Relaxed structures from a DFT study of the gas-phase ligand exchange CuCl + AlH3 → CuH + AlH2Cl

They can include metastable forms and fragments. Learned potentials proposed many of the starting structures.

A free molecule (1 Cl and 1 Cu atoms, singlet), relaxed in ωB97X-D3(BJ):
2
pbc="F F F"
Cu 0.662 -0.712 0.374
Cl -0.662 0.712 -0.374

A free molecule (1 Cu and 1 H atoms, singlet), relaxed in ωB97X-D3(BJ):
2
pbc="F F F"
Cu 0.32 -0.027 0.672
H -0.32 0.027 -0.672

An intermediate (1 Al, 1 Cl, 1 Cu and 3 H atoms, singlet), relaxed in ωB97X-D3(BJ):
6
pbc="F F F"
Cu 1.439 0.556 0.999
Cl 0.316 -1.356 1.396
Al -0.467 -0.098 -0.391
H 0.733 1.266 -0.261
H -1.879 0.497 -0.009
H -0.141 -0.866 -1.732
